Relaxed point defects in SiC (P63mc)

Each is one defect in a periodic cell, named by the atoms that it adds and removes. Nearby atoms may have rearranged, and its site needn't be the most stable one. Unless it was free, the lattice is the bulk crystal's, which may come from another functional.

One interstitial Au atom (AuC32Si32, charge +3), loosely relaxed in r2SCAN:
65
Lattice="7.6885 2.6634 -5.0481 -1.5377 7.9901 -5.0481 7.6885 2.6634 5.0481" pbc="T T T"
C 7.82 9.75 -8.191
Au 5.781 10.444 -8.127
Si 6.55 8.528 -7.324
C 10.678 11.494 -5.773
C 7.7 6.225 -5.661
C 3.079 8.882 -5.651
C 4.633 6.224 -5.642
C 6.205 8.841 -5.571
C 9.241 8.863 -5.645
Si 12.203 12.369 -5.275
Si 7.698 4.465 -5.077
Si 4.621 9.773 -5.051
Si 4.616 4.449 -5.039
Si 3.092 7.095 -5.035
Si 6.164 7.059 -4.964
Si 9.238 7.097 -5.016
Si 7.738 9.773 -4.982
Si 10.761 9.766 -5.041
C 11.884 12.18 -3.45
C 10.798 4.488 -3.156
C 3.082 7.119 -3.159
C 4.625 9.77 -3.151
C 1.546 4.441 -3.117
C 4.55 4.514 -3.139
C 7.743 4.556 -3.138
C 6.168 7.095 -3.099
C 9.251 7.112 -3.128
C 12.294 7.124 -3.099
C 10.773 9.734 -3.141
C 13.875 9.676 -3.138
C 7.714 9.767 -3.11
Si 3.067 8.881 -2.569
Si 0.055 3.485 -2.5
Si 3.071 3.558 -2.477
Si 1.637 6.196 -2.47
Si 10.783 6.243 -2.48
Si 4.593 6.293 -2.485
Si 6.17 8.885 -2.524
Si 9.236 8.868 -2.497
Si 12.311 8.874 -2.474
Si 9.379 3.641 -2.418
Si 7.735 6.31 -2.449
Si 10.604 11.463 -2.445
Si 6.041 4.071 -2.273
C 1.55 0.885 -0.589
C 3.086 3.561 -0.597
C 9.233 3.558 -0.578
C 4.622 6.229 -0.593
C 7.713 6.23 -0.581
C 10.775 6.215 -0.59
C 13.832 6.216 -0.621
C 6.155 8.873 -0.627
C 9.257 8.868 -0.62
C 6.136 3.62 -0.519
Si 3.076 1.797 0.018
Si 10.769 4.448 0.026
Si 6.166 7.108 0.017
Si 9.252 7.11 0.038
Si 7.734 9.747 -0.03
Si 4.572 4.474 0.092
Si 7.718 4.466 0.065
C 7.704 4.411 1.934
C 10.717 4.461 1.923
Si 6.146 3.559 2.526
Si 9.216 3.534 2.565

One interstitial Au atom (AuC32Si32, charge +1), loosely relaxed in r2SCAN:
65
Lattice="7.6885 2.6634 -5.0481 -1.5377 7.9901 -5.0481 7.6885 2.6634 5.0481" pbc="T T T"
Au 6.029 10.282 -8.163
Si 2.995 8.865 -7.527
Si 6.613 8.438 -7.29
C 7.72 6.226 -5.658
C 10.724 11.517 -5.699
C 4.642 6.226 -5.637
C 3.091 8.87 -5.644
C 9.281 8.865 -5.618
C 6.225 8.816 -5.547
Si 12.181 12.473 -5.099
Si 4.611 4.458 -5.019
Si 7.703 4.462 -5.048
Si 3.11 7.102 -5.014
Si 9.257 7.093 -5.002
Si 4.63 9.758 -5.042
Si 7.751 9.76 -4.972
Si 10.8 9.775 -5.002
Si 6.176 7.048 -4.938
C 5.607 2.047 -3.29
C 1.558 4.417 -3.114
C 7.677 4.538 -3.146
C 10.813 4.485 -3.14
C 4.498 4.58 -3.129
C 0.286 7.043 -3.142
C 3.128 7.142 -3.127
C 6.179 7.1 -3.079
C 9.248 7.103 -3.114
C 12.296 7.113 -3.111
C 13.893 9.616 -3.133
C 4.634 9.773 -3.136
C 7.727 9.752 -3.096
C 10.796 9.77 -3.116
Si 3.067 3.536 -2.49
Si 1.696 6.171 -2.451
Si 10.784 6.234 -2.483
Si 4.621 6.288 -2.468
Si 7.714 6.252 -2.465
Si 3.089 8.887 -2.521
Si 6.168 8.887 -2.494
Si 9.272 8.866 -2.498
Si 12.313 8.868 -2.473
Si 9.366 3.646 -2.425
Si 5.914 3.718 -2.445
C 1.558 0.876 -0.584
C 3.094 3.549 -0.598
C 9.243 3.548 -0.578
C 6.131 3.572 -0.589
C 4.637 6.226 -0.579
C 7.718 6.22 -0.586
C 10.784 6.202 -0.589
C 13.841 6.259 -0.638
C 6.142 8.889 -0.583
C 9.29 8.85 -0.621
Si 3.095 1.782 0.021
Si 7.694 4.438 0.022
Si 6.175 7.106 0.028
Si 9.259 7.092 0.039
Si 7.773 9.727 -0.026
Si 10.773 4.438 0.062
Si 4.604 4.455 0.061
C 7.698 4.382 1.911
C 10.692 4.421 1.945
Si 6.148 3.562 2.534
Si 7.754 6.114 2.542
Si 9.212 3.521 2.565

One interstitial Au atom (AuC32Si32, charge -1), loosely relaxed in r2SCAN:
65
Lattice="7.6885 2.6634 -5.0481 -1.5377 7.9901 -5.0481 7.6885 2.6634 5.0481" pbc="T T T"
Au 5.97 9.801 -8.077
Si 6.957 8.191 -7.018
C 7.693 6.219 -5.655
C 3.064 8.889 -5.661
C 10.716 11.538 -5.711
C 4.608 6.234 -5.64
C 9.28 8.902 -5.599
C 6.183 8.827 -5.46
Si 0.064 7.147 -5.091
Si 12.176 12.499 -5.102
Si 7.682 4.448 -5.025
Si 4.6 4.467 -5.02
Si 3.074 7.116 -5.006
Si 9.243 7.118 -5.021
Si 4.608 9.769 -5.043
Si 7.731 9.784 -4.965
Si 10.796 9.802 -5.005
Si 6.126 7.047 -4.904
C 5.572 2.087 -3.321
C 0.321 7.3 -3.268
C 1.591 4.394 -3.177
C 7.678 4.51 -3.131
C 10.789 4.531 -3.149
C 4.544 4.576 -3.128
C 3.073 7.132 -3.123
C 6.15 7.098 -3.064
C 9.234 7.127 -3.128
C 12.282 7.135 -3.132
C 13.881 9.6 -3.136
C 4.597 9.784 -3.137
C 7.711 9.776 -3.092
C 10.79 9.808 -3.116
Si 3.083 3.559 -2.526
Si 9.289 3.633 -2.516
Si 6.024 3.688 -2.502
Si 1.5 6.153 -2.45
Si 4.575 6.288 -2.471
Si 7.7 6.254 -2.486
Si 10.78 6.254 -2.507
Si 3.047 8.887 -2.535
Si 6.146 8.898 -2.509
Si 9.258 8.893 -2.509
Si 12.317 8.897 -2.486
Si 10.651 11.573 -2.504
C 13.828 6.275 -0.653
C 1.534 0.932 -0.634
C 3.087 3.574 -0.626
C 6.131 3.577 -0.615
C 9.221 3.556 -0.624
C 4.628 6.246 -0.586
C 7.707 6.231 -0.604
C 10.779 6.219 -0.62
C 6.136 8.911 -0.609
C 9.259 8.873 -0.639
Si 3.075 1.813 0.013
Si 7.684 4.441 -0.004
Si 10.748 4.448 0.023
Si 4.604 4.471 0.031
Si 6.169 7.124 0.039
Si 9.252 7.105 0.01
C 7.672 4.378 1.882
C 10.654 4.439 1.914
Si 6.126 3.575 2.517
Si 9.184 3.552 2.541
Si 7.766 6.12 2.51

One interstitial Au atom (AuC32Si32, charge -3), loosely relaxed in r2SCAN:
65
Lattice="7.6885 2.6634 -5.0481 -1.5377 7.9901 -5.0481 7.6885 2.6634 5.0481" pbc="T T T"
Au 6.114 9.89 -8.346
Si 6.769 8.269 -7.046
C 4.597 6.232 -5.655
C 3.057 8.881 -5.662
C 10.723 11.531 -5.72
C 7.695 6.166 -5.636
C 9.258 8.883 -5.608
C 6.14 8.805 -5.401
Si 0.09 7.186 -5.143
Si 12.196 12.523 -5.111
Si 7.684 4.346 -5
Si 4.594 4.463 -5.04
Si 3.062 7.114 -5.002
Si 9.224 7.096 -5.039
Si 4.6 9.762 -5.037
Si 7.699 9.764 -5.002
Si 10.779 9.785 -5.029
Si 6.143 7.037 -4.936
C 0.495 7.425 -3.392
C 5.631 2.046 -3.317
C 1.56 4.399 -3.179
C 10.804 4.565 -3.164
C 12.274 7.138 -3.162
C 13.841 9.58 -3.159
C 7.682 4.542 -3.116
C 4.553 4.554 -3.149
C 3.091 7.119 -3.124
C 6.153 7.083 -3.078
C 9.235 7.13 -3.148
C 4.589 9.796 -3.14
C 7.705 9.779 -3.12
C 10.777 9.802 -3.137
Si 0.032 3.505 -2.504
Si 3.072 3.565 -2.544
Si 6.054 3.652 -2.524
Si 9.303 3.655 -2.541
Si 1.417 6.156 -2.457
Si 4.583 6.273 -2.49
Si 7.697 6.275 -2.484
Si 10.781 6.272 -2.523
Si 3.048 8.882 -2.547
Si 6.139 8.88 -2.546
Si 9.252 8.888 -2.534
Si 12.299 8.885 -2.502
Si 10.669 11.567 -2.511
C 1.55 0.949 -0.698
C 13.799 6.287 -0.687
C 6.142 8.867 -0.669
C 9.262 8.851 -0.673
C 9.223 3.545 -0.643
C 3.08 3.573 -0.645
C 6.125 3.565 -0.631
C 4.612 6.231 -0.607
C 7.702 6.223 -0.605
C 10.768 6.216 -0.634
Si 3.064 1.799 -0.001
Si 7.685 4.433 -0.014
Si 10.756 4.447 0.001
Si 4.591 4.467 0.002
Si 6.155 7.113 0.018
Si 9.237 7.098 0.006
C 7.672 4.4 1.866
C 10.672 4.45 1.885
Si 6.121 3.591 2.5
Si 9.184 3.571 2.503

One interstitial Au atom (AuC32Si32, charge -2, atomic moments summing to 0.4 μB), loosely relaxed in r2SCAN:
65
Lattice="7.6885 2.6634 -5.0481 -1.5377 7.9901 -5.0481 7.6885 2.6634 5.0481" pbc="T T T"
Au 6.082 9.885 -8.251
Si 6.824 8.232 -7.046
C 4.6 6.232 -5.656
C 7.691 6.198 -5.657
C 3.055 8.882 -5.667
C 10.719 11.533 -5.725
C 9.262 8.891 -5.614
C 6.15 8.816 -5.435
Si 0.087 7.171 -5.133
Si 12.185 12.505 -5.113
Si 7.682 4.414 -5.031
Si 4.595 4.465 -5.038
Si 3.065 7.111 -5.01
Si 9.231 7.107 -5.04
Si 4.598 9.765 -5.046
Si 7.707 9.772 -4.995
Si 10.783 9.79 -5.029
Si 6.13 7.046 -4.928
C 0.443 7.388 -3.36
C 5.623 2.044 -3.317
C 1.571 4.396 -3.187
C 10.802 4.556 -3.167
C 12.277 7.136 -3.154
C 13.851 9.588 -3.159
C 7.678 4.524 -3.138
C 4.549 4.559 -3.148
C 3.083 7.12 -3.131
C 6.151 7.088 -3.079
C 9.232 7.125 -3.149
C 4.592 9.791 -3.145
C 7.705 9.778 -3.116
C 10.779 9.8 -3.138
Si 3.047 8.882 -2.551
Si 3.074 3.562 -2.545
Si 6.033 3.658 -2.521
Si 9.307 3.653 -2.538
Si 1.444 6.152 -2.463
Si 4.578 6.276 -2.49
Si 7.697 6.261 -2.495
Si 10.78 6.265 -2.522
Si 6.141 8.888 -2.536
Si 9.252 8.887 -2.535
Si 12.303 8.888 -2.502
Si 10.664 11.563 -2.514
C 1.537 0.943 -0.68
C 13.813 6.278 -0.675
C 9.26 8.858 -0.672
C 3.081 3.575 -0.646
C 6.124 3.569 -0.632
C 9.221 3.551 -0.644
C 4.616 6.237 -0.607
C 7.702 6.225 -0.614
C 10.771 6.216 -0.634
C 6.14 8.889 -0.646
Si 3.066 1.807 -0.003
Si 7.681 4.434 -0.019
Si 10.752 4.445 0.002
Si 4.595 4.468 0.008
Si 6.159 7.116 0.018
Si 9.242 7.101 -0.002
C 7.671 4.391 1.864
C 10.669 4.444 1.89
Si 6.122 3.582 2.501
Si 9.184 3.564 2.509
Si 7.738 6.148 2.516

One interstitial Au atom (AuC32Si32, atomic moments summing to 0.5 μB), loosely relaxed in r2SCAN:
65
Lattice="7.6885 2.6634 -5.0481 -1.5377 7.9901 -5.0481 7.6885 2.6634 5.0481" pbc="T T T"
Au 6.022 9.999 -8.082
Si 2.979 8.89 -7.541
Si 6.831 8.268 -7.117
C 7.707 6.218 -5.65
C 3.081 8.88 -5.652
C 10.724 11.526 -5.702
C 4.63 6.228 -5.636
C 9.271 8.878 -5.617
C 6.205 8.817 -5.477
Si 0.089 7.116 -5.079
Si 12.185 12.483 -5.09
Si 7.694 4.445 -5.027
Si 4.61 4.46 -5.014
Si 3.1 7.11 -5.011
Si 9.251 7.101 -5.01
Si 4.622 9.763 -5.036
Si 7.741 9.773 -4.959
Si 10.795 9.786 -5.005
Si 6.155 7.041 -4.907
C 5.599 2.061 -3.301
C 0.359 7.228 -3.22
C 1.564 4.411 -3.137
C 7.682 4.497 -3.131
C 10.808 4.517 -3.141
C 4.527 4.575 -3.122
C 3.119 7.139 -3.124
C 6.173 7.09 -3.061
C 9.243 7.111 -3.12
C 12.294 7.123 -3.118
C 13.892 9.593 -3.133
C 4.622 9.774 -3.13
C 7.726 9.762 -3.086
C 10.794 9.787 -3.117
Si 3.076 3.55 -2.504
Si 9.334 3.631 -2.481
Si 5.979 3.692 -2.477
Si 1.626 6.179 -2.463
Si 7.714 6.24 -2.472
Si 10.787 6.245 -2.49
Si 4.608 6.283 -2.462
Si 3.074 8.892 -2.524
Si 6.165 8.887 -2.491
Si 9.269 8.874 -2.5
Si 12.319 8.881 -2.477
C 1.55 0.908 -0.608
C 9.237 3.549 -0.602
C 3.093 3.563 -0.61
C 6.133 3.573 -0.599
C 4.633 6.236 -0.578
C 7.715 6.22 -0.591
C 10.784 6.211 -0.598
C 13.838 6.262 -0.64
C 6.15 8.901 -0.583
C 9.282 8.859 -0.627
Si 3.09 1.799 0.021
Si 7.693 4.433 0.01
Si 10.763 4.442 0.043
Si 4.608 4.462 0.049
Si 6.176 7.113 0.039
Si 9.255 7.097 0.027
C 7.691 4.369 1.898
C 10.672 4.434 1.931
Si 6.141 3.564 2.531
Si 7.757 6.101 2.53
Si 9.202 3.535 2.558

One interstitial Au atom (AuC32Si32, charge +2, atomic moments summing to 0.6 μB), loosely relaxed in r2SCAN:
65
Lattice="7.6885 2.6634 -5.0481 -1.5377 7.9901 -5.0481 7.6885 2.6634 5.0481" pbc="T T T"
C 4.199 9.541 -8.493
C 7.859 9.742 -8.192
Au 5.846 10.471 -8.126
Si 6.519 8.542 -7.344
C 10.682 11.498 -5.762
C 7.7 6.231 -5.665
C 3.079 8.879 -5.66
C 4.634 6.223 -5.643
C 6.201 8.839 -5.576
C 9.246 8.865 -5.644
Si 12.206 12.376 -5.229
Si 7.695 4.473 -5.073
Si 4.616 9.77 -5.052
Si 4.619 4.445 -5.036
Si 3.094 7.097 -5.036
Si 6.164 7.063 -4.964
Si 9.237 7.099 -5.013
Si 7.735 9.77 -4.986
Si 10.762 9.77 -5.025
C 10.807 4.491 -3.158
C 3.089 7.117 -3.156
C 4.622 9.774 -3.151
C 1.551 4.432 -3.117
C 4.544 4.512 -3.136
C 7.741 4.59 -3.141
C 6.165 7.104 -3.097
C 9.243 7.111 -3.125
C 12.289 7.123 -3.1
C 10.749 9.724 -3.129
C 13.87 9.673 -3.138
C 7.709 9.764 -3.112
Si 3.071 8.879 -2.561
Si 3.067 3.541 -2.481
Si 1.64 6.188 -2.472
Si 10.777 6.242 -2.482
Si 4.597 6.287 -2.485
Si 7.728 6.305 -2.456
Si 6.165 8.891 -2.52
Si 9.236 8.86 -2.501
Si 12.295 8.878 -2.479
Si 10.62 11.461 -2.475
Si 9.389 3.641 -2.419
Si 6.036 4.023 -2.298
C 1.547 0.887 -0.588
C 3.086 3.56 -0.597
C 9.233 3.558 -0.576
C 4.62 6.231 -0.59
C 7.711 6.233 -0.582
C 10.776 6.212 -0.589
C 13.837 6.22 -0.625
C 6.158 8.879 -0.626
C 9.261 8.864 -0.621
C 6.133 3.617 -0.527
Si 3.081 1.792 0.013
Si 10.771 4.445 0.042
Si 6.163 7.114 0.019
Si 9.252 7.108 0.04
Si 7.741 9.744 -0.028
Si 4.575 4.474 0.089
Si 7.713 4.467 0.061
C 7.693 4.41 1.932
C 10.703 4.441 1.933
Si 6.141 3.562 2.53
Si 7.737 6.152 2.545
Si 9.208 3.535 2.563
